Relaxed point defects in SrTa2O6 (Pnma)

Each is one defect in a periodic cell, named by the atoms that it adds and removes. Nearby atoms may have rearranged, and its site needn't be the most stable one. Unless it was free, the lattice is the bulk crystal's, which may come from another functional.

One interstitial H atom (HO96Sr16Ta32, charge +1), loosely relaxed in r2SCAN:
145
Lattice="11.0438 -7.6379 0 -11.0438 -7.6379 0 0 -7.6379 -11.2501" pbc="T T T"
Sr 0.41 -21.004 -11.058
Ta 3.936 -19.01 -11.072
Ta -7.108 -15.361 -11.072
O 7.132 -13.366 -11.064
Ta 3.945 -15.208 -11.042
O -3.91 -13.366 -11.049
Sr 0.411 -13.366 -11.047
Ta 3.945 -11.525 -11.042
O -2.363 -18.713 -10.463
O -2.365 -15.657 -10.458
O 8.681 -15.658 -10.463
O -2.365 -11.076 -10.458
O 4.088 -13.366 -10.439
O -7.118 -13.366 -10.267
O -5.285 -15.527 -10.034
O 5.772 -15.54 -10.033
O -5.285 -11.206 -10.034
O 5.772 -11.193 -10.032
O 0.261 -18.841 -9.674
O 0.261 -15.536 -9.67
O 0.261 -11.197 -9.67
O 0.261 -7.891 -9.675
H -7.889 -13.367 -9.606
O 3.157 -18.672 -9.252
O -7.887 -15.699 -9.251
O 3.16 -11.062 -9.25
O 3.16 -15.67 -9.25
O -1.441 -13.367 -9.213
O 9.604 -13.366 -9.23
Ta -1.575 -19.126 -8.657
O -9.273 -13.366 -8.737
Ta -1.575 -7.608 -8.657
Ta -1.568 -15.249 -8.646
Sr -5.021 -13.367 -8.633
O 1.63 -13.366 -8.649
Sr 5.982 -13.367 -8.642
Ta -1.568 -11.484 -8.647
O -1.609 -17.191 -8.251
O -1.609 -9.542 -8.251
Ta 1.569 -19.041 -8.234
Sr 5.099 -17.184 -8.215
Ta 1.575 -15.296 -8.24
Ta 1.575 -11.436 -8.239
Sr 5.098 -9.549 -8.215
Ta 1.569 -7.691 -8.234
O 1.437 -17.184 -7.669
O 1.437 -9.548 -7.669
O -3.159 -14.905 -7.643
O 7.885 -14.897 -7.646
O -3.159 -11.828 -7.643
O 7.885 -11.836 -7.646
O -0.241 -19.382 -7.234
O -0.256 -15.014 -7.216
O -0.256 -11.718 -7.216
O -0.241 -7.351 -7.234
O -5.78 -15.014 -6.859
O 5.265 -15.015 -6.857
O -5.78 -11.719 -6.859
O 5.265 -11.717 -6.857
O 2.359 -14.895 -6.433
O -8.685 -11.847 -6.437
O 2.359 -11.838 -6.433
O -4.082 -9.546 -6.401
O 6.962 -9.548 -6.401
O 2.359 -7.247 -6.438
Sr -0.433 -17.189 -5.841
Ta -3.946 -15.308 -5.83
Ta -3.946 -11.425 -5.831
Ta 7.098 -11.428 -5.832
O -7.145 -9.549 -5.822
Sr -0.433 -9.543 -5.841
O 3.899 -9.546 -5.822
Ta -3.945 -7.667 -5.832
Ta 3.95 -15.247 -5.426
O -3.899 -13.366 -5.444
Sr 0.434 -13.366 -5.409
O 7.145 -13.366 -5.438
Ta -7.096 -11.488 -5.428
Ta 3.95 -11.486 -5.425
Ta 3.948 -7.607 -5.428
Sr 0.434 -5.728 -5.402
O -6.961 -13.366 -4.857
O 4.081 -13.366 -4.859
O -2.351 -15.658 -4.833
O -2.351 -11.074 -4.833
O 8.693 -11.078 -4.833
O -2.351 -8.016 -4.833
O -5.262 -11.197 -4.402
O 5.784 -11.198 -4.4
O -5.26 -7.897 -4.4
O 5.782 -7.898 -4.402
O 0.266 -15.54 -4.042
O 0.265 -11.192 -4.042
O 0.26 -7.899 -4.042
O 0.26 -3.557 -4.041
O -1.44 -13.366 -3.584
O -7.882 -11.078 -3.615
O 3.165 -11.078 -3.612
O -7.878 -8.016 -3.611
O 3.162 -8.016 -3.615
O -1.443 -5.728 -3.582
Ta -1.575 -15.248 -3.022
Sr -5.089 -13.366 -3.04
O 1.62 -13.366 -2.996
Ta -1.575 -11.484 -3.022
Ta -1.576 -7.609 -3.018
Sr -5.095 -5.728 -3.037
O 1.618 -5.728 -3.003
Ta -1.576 -3.847 -3.018
Ta 1.571 -15.305 -2.61
Ta 1.571 -11.426 -2.609
Sr -5.95 -9.549 -2.626
O -1.627 -9.546 -2.62
Sr 5.094 -9.545 -2.626
O 9.417 -9.548 -2.62
Ta 1.572 -7.667 -2.612
Ta 1.572 -3.789 -2.612
O -3.174 -11.83 -2.023
O -9.599 -9.549 -2.032
O 1.444 -9.545 -2.033
O -3.178 -7.261 -2.017
O 7.87 -7.264 -2.024
O -3.178 -4.196 -2.017
O -0.263 -15.02 -1.589
O -0.263 -11.712 -1.589
O -0.263 -7.38 -1.587
O -0.263 -4.077 -1.587
O 5.231 -11.762 -1.21
O -5.795 -11.729 -1.229
O 5.248 -7.365 -1.229
O -5.813 -7.332 -1.21
O 2.358 -11.84 -0.787
O 6.928 -9.553 -0.775
O -4.116 -9.541 -0.775
O -8.686 -7.255 -0.787
O 2.357 -7.243 -0.793
O 2.357 -4.214 -0.793
Ta -3.953 -11.428 -0.215
O -7.159 -9.571 -0.242
Sr -0.433 -9.548 -0.221
O 3.885 -9.524 -0.242
Ta -3.946 -7.664 -0.208
Ta 7.091 -7.667 -0.215
Ta -3.946 -3.792 -0.209
Sr -0.433 -1.908 -0.221

One interstitial H atom (HO96Sr16Ta32, charge -1), relaxed in r2SCAN:
145
Lattice="11.0438 -7.6379 0 -11.0438 -7.6379 0 0 -7.6379 -11.2501" pbc="T T T"
Sr 0.471 -20.988 -11.086
Ta 3.929 -19.125 -11.093
Ta -7.091 -15.253 -11.051
Ta 3.948 -15.245 -11.053
Sr 0.422 -13.369 -11.054
Ta 3.945 -11.484 -11.082
O -3.886 -13.378 -11.036
O 7.156 -13.357 -11.033
O -2.35 -18.701 -10.469
O -2.348 -15.672 -10.47
O 8.703 -15.649 -10.462
O -6.966 -13.368 -10.495
O 4.079 -13.361 -10.49
O -2.341 -11.081 -10.454
O -5.266 -15.559 -10.025
O 5.784 -15.521 -10.014
O -5.252 -11.204 -10.005
O 5.772 -11.19 -10.038
O 0.259 -18.834 -9.679
O 0.258 -15.561 -9.679
O 0.24 -11.204 -9.698
O 0.266 -7.896 -9.677
O 3.147 -18.718 -9.271
O 3.146 -11.039 -9.318
O -7.878 -15.663 -9.244
O 3.169 -15.654 -9.241
O -1.433 -13.377 -9.218
O 9.618 -13.365 -9.23
Ta -1.587 -19.129 -8.656
Ta -1.571 -15.257 -8.664
Sr -5.1 -13.374 -8.657
O 1.6 -13.384 -8.7
Ta -1.539 -11.487 -8.665
Ta -1.569 -7.603 -8.657
O -9.417 -13.368 -8.636
Sr 5.903 -13.343 -8.634
O -1.612 -9.544 -8.253
Ta 1.57 -19.074 -8.248
O -1.627 -17.19 -8.241
Sr 5.069 -17.19 -8.239
Ta 1.569 -15.307 -8.244
Ta 1.607 -11.449 -8.248
Sr 5.022 -9.595 -8.19
Ta 1.572 -7.681 -8.239
O 1.439 -17.186 -7.67
O -3.171 -14.899 -7.668
O 7.878 -14.892 -7.657
O -3.145 -11.837 -7.652
O 7.854 -11.843 -7.676
O 1.439 -9.552 -7.68
O -0.271 -19.361 -7.225
O -0.259 -15.013 -7.222
O -0.225 -11.721 -7.22
O -0.259 -7.372 -7.219
O -5.806 -15.05 -6.862
O 5.25 -15.01 -6.856
O -5.796 -11.716 -6.873
O 5.235 -11.713 -6.766
O 2.546 -11.877 -6.645
O 2.364 -14.876 -6.433
O -8.691 -11.836 -6.432
O -4.096 -9.545 -6.43
O 6.946 -9.549 -6.418
O 2.357 -7.263 -6.424
Sr -0.458 -17.195 -5.855
Ta -3.954 -15.31 -5.861
Ta -3.944 -11.426 -5.858
Ta 7.032 -11.44 -5.856
Sr -0.472 -9.543 -5.87
O -7.15 -9.542 -5.824
Ta -3.953 -7.668 -5.846
O 3.829 -9.564 -5.715
O -3.917 -13.369 -5.471
Ta 3.947 -15.247 -5.418
Sr 0.448 -13.361 -5.423
O 7.144 -13.379 -5.445
Ta -7.097 -11.487 -5.428
Ta 3.939 -7.615 -5.404
Sr 0.43 -5.732 -5.418
Ta 3.867 -11.484 -5.219
O -6.959 -13.363 -4.86
O -2.367 -15.656 -4.848
O 4.098 -13.384 -4.783
O -2.382 -11.078 -4.835
O 8.66 -11.085 -4.841
O -2.366 -8.03 -4.838
H 2.15 -11.875 -4.571
O -5.267 -11.194 -4.417
O 5.8 -11.205 -4.367
O -5.26 -7.909 -4.406
O 5.792 -7.883 -4.412
O 0.254 -15.543 -4.052
O 0.186 -11.142 -4.07
O 0.252 -7.901 -4.058
O 0.248 -3.559 -4.066
O -1.444 -13.371 -3.605
O -7.891 -11.076 -3.621
O -7.892 -8.04 -3.613
O 3.193 -7.976 -3.58
O -1.452 -5.736 -3.599
O 3.493 -10.959 -3.277
Sr -5.069 -13.353 -3.05
Ta -1.597 -3.848 -3.051
Ta -1.581 -15.244 -3.033
Ta -1.547 -11.484 -3.01
Ta -1.575 -7.617 -3.026
Sr -5.057 -5.726 -3.018
O 1.603 -5.737 -3.029
O 1.592 -13.403 -2.945
Ta 1.68 -11.452 -2.8
Ta 1.56 -15.345 -2.603
Sr -5.953 -9.55 -2.612
O -1.65 -9.543 -2.609
Sr 5.27 -9.499 -2.574
O 9.408 -9.546 -2.645
Ta 1.572 -7.705 -2.615
Ta 1.555 -3.82 -2.629
O 1.427 -9.572 -2.134
O -3.158 -11.849 -2.007
O -9.629 -9.569 -2.034
O -3.163 -7.251 -2.015
O 7.868 -7.266 -2.022
O -3.165 -4.189 -2.01
O -0.279 -15.032 -1.59
O -0.226 -11.72 -1.631
O -0.26 -7.388 -1.595
O -0.272 -4.088 -1.612
O -5.768 -11.724 -1.252
O 5.304 -11.726 -1.206
O -5.776 -7.368 -1.232
O 5.275 -7.349 -1.219
O 2.384 -11.826 -0.867
O -4.091 -9.546 -0.787
O -8.692 -7.284 -0.794
O 2.346 -7.28 -0.802
O 2.356 -4.219 -0.826
O 6.989 -9.54 -0.725
Sr -0.392 -9.574 -0.254
Ta -3.945 -11.423 -0.216
O -7.135 -9.547 -0.246
O 3.932 -9.538 -0.195
Ta -3.949 -7.673 -0.206
Ta 7.101 -7.646 -0.188
Ta -3.952 -3.798 -0.179
Sr -0.451 -1.924 -0.228

One interstitial H atom (HO96Sr16Ta32, atomic moments summing to 0.7 μB), relaxed in r2SCAN:
145
Lattice="11.0438 -7.6379 0 -11.0438 -7.6379 0 0 -7.6379 -11.2501" pbc="T T T"
Ta 3.95 -19.124 -11.055
Ta 3.952 -11.486 -11.059
Sr 0.452 -21.002 -11.046
Ta -7.091 -15.25 -11.044
Ta 3.951 -15.245 -11.041
O -3.892 -13.373 -11.047
Sr 0.428 -13.373 -11.043
O 7.152 -13.362 -11.044
O -2.343 -18.712 -10.464
O -2.346 -15.665 -10.464
O 8.7 -15.653 -10.456
O -6.96 -13.368 -10.482
O 4.085 -13.363 -10.477
O -2.346 -11.081 -10.45
O -5.258 -15.546 -10.021
O 5.788 -15.533 -10.014
O -5.255 -11.2 -10.014
O 5.783 -11.193 -10.022
O 0.271 -18.836 -9.668
O 0.266 -15.549 -9.668
O 0.257 -11.196 -9.687
O 0.268 -7.901 -9.665
O 3.167 -11.06 -9.262
O 3.167 -18.717 -9.239
O -7.873 -15.658 -9.232
O 3.172 -15.657 -9.228
O -1.432 -13.372 -9.21
O 9.616 -13.367 -9.219
Ta -1.566 -19.127 -8.652
Ta -1.573 -15.256 -8.654
Sr -5.095 -13.372 -8.651
O 1.612 -13.37 -8.662
O -9.415 -13.368 -8.626
Sr 5.936 -13.362 -8.643
Ta -1.564 -11.49 -8.647
Ta -1.569 -7.607 -8.646
Ta 1.582 -11.43 -8.259
Ta 1.581 -19.07 -8.231
O -1.621 -17.191 -8.246
Sr 5.088 -17.188 -8.225
Ta 1.575 -15.305 -8.234
Sr 5.065 -9.564 -8.209
O -1.613 -9.549 -8.246
Ta 1.577 -7.673 -8.229
O 1.445 -17.186 -7.663
O -3.167 -14.9 -7.655
O 7.874 -11.843 -7.662
O 1.441 -9.55 -7.665
O 7.878 -14.896 -7.648
O -3.156 -11.84 -7.644
O -0.259 -19.36 -7.215
O -0.263 -15.022 -7.215
O -0.241 -11.72 -7.213
O -0.259 -7.375 -7.21
O -5.781 -11.718 -6.852
O -5.79 -15.032 -6.85
O 5.255 -15.01 -6.848
O 5.256 -11.717 -6.814
O 2.468 -11.879 -6.541
O 2.355 -14.887 -6.417
O -8.684 -11.837 -6.416
O 6.961 -9.551 -6.406
O -4.082 -9.549 -6.404
O 2.361 -7.264 -6.413
Sr -0.452 -9.54 -5.852
Sr -0.432 -17.195 -5.845
Ta -3.945 -15.307 -5.841
Ta -3.942 -11.429 -5.834
Ta 7.104 -11.434 -5.848
O 3.875 -9.56 -5.762
O -7.142 -9.545 -5.814
Ta -3.947 -7.668 -5.834
Ta 3.946 -15.248 -5.416
O -3.897 -13.369 -5.443
Sr 0.38 -13.397 -5.427
O 7.152 -13.37 -5.437
Ta -7.091 -11.485 -5.415
Ta 3.949 -7.609 -5.403
Sr 0.438 -5.731 -5.41
Ta 3.969 -11.486 -5.335
O -2.35 -15.654 -4.839
O -6.954 -13.365 -4.847
O 4.09 -13.372 -4.811
O -2.353 -11.084 -4.826
O 8.696 -11.079 -4.84
O -2.356 -8.023 -4.832
H 2.03 -11.72 -4.748
O -5.254 -11.196 -4.398
O 5.814 -11.199 -4.391
O -5.258 -7.901 -4.399
O 5.796 -7.894 -4.4
O 0.261 -15.544 -4.043
O 0.242 -11.163 -4.044
O 0.264 -7.901 -4.043
O 0.264 -3.56 -4.043
O -1.435 -13.37 -3.589
O -7.874 -11.077 -3.604
O -7.88 -8.028 -3.605
O 3.185 -8.003 -3.587
O -1.439 -5.732 -3.589
O 3.368 -11.034 -3.407
Ta -1.576 -15.252 -3.02
Sr -5.079 -13.364 -3.031
O 1.623 -13.376 -2.998
Ta -1.57 -11.489 -3.007
Ta -1.57 -7.613 -3.02
Sr -5.069 -5.729 -3.017
O 1.62 -5.734 -3.008
Ta -1.573 -3.852 -3.024
Ta 1.623 -11.439 -2.654
Ta 1.571 -15.324 -2.603
O -1.626 -9.551 -2.612
Sr -5.948 -9.545 -2.6
Sr 5.176 -9.523 -2.578
O 9.418 -9.549 -2.624
Ta 1.578 -7.68 -2.605
Ta 1.573 -3.802 -2.61
O 1.436 -9.558 -2.068
O -3.16 -11.844 -2.009
O -9.611 -9.557 -2.034
O -3.162 -7.259 -2.017
O 7.875 -7.264 -2.017
O -3.161 -4.196 -2.013
O -0.263 -15.017 -1.588
O -0.232 -11.72 -1.605
O -0.26 -7.384 -1.585
O -0.263 -4.084 -1.59
O -5.773 -11.72 -1.234
O 5.282 -11.721 -1.214
O -5.778 -7.376 -1.227
O 5.269 -7.366 -1.218
O 2.364 -11.834 -0.812
O -4.083 -9.55 -0.777
O -8.686 -7.265 -0.797
O 2.353 -7.267 -0.789
O 2.357 -4.208 -0.8
O 6.977 -9.545 -0.75
Ta -3.945 -11.425 -0.2
Sr -0.408 -9.559 -0.225
O -7.141 -9.548 -0.209
O 3.915 -9.544 -0.192
Ta -3.945 -7.671 -0.205
Ta 7.101 -7.659 -0.193
Ta -3.944 -3.795 -0.194
Sr -0.441 -1.912 -0.218
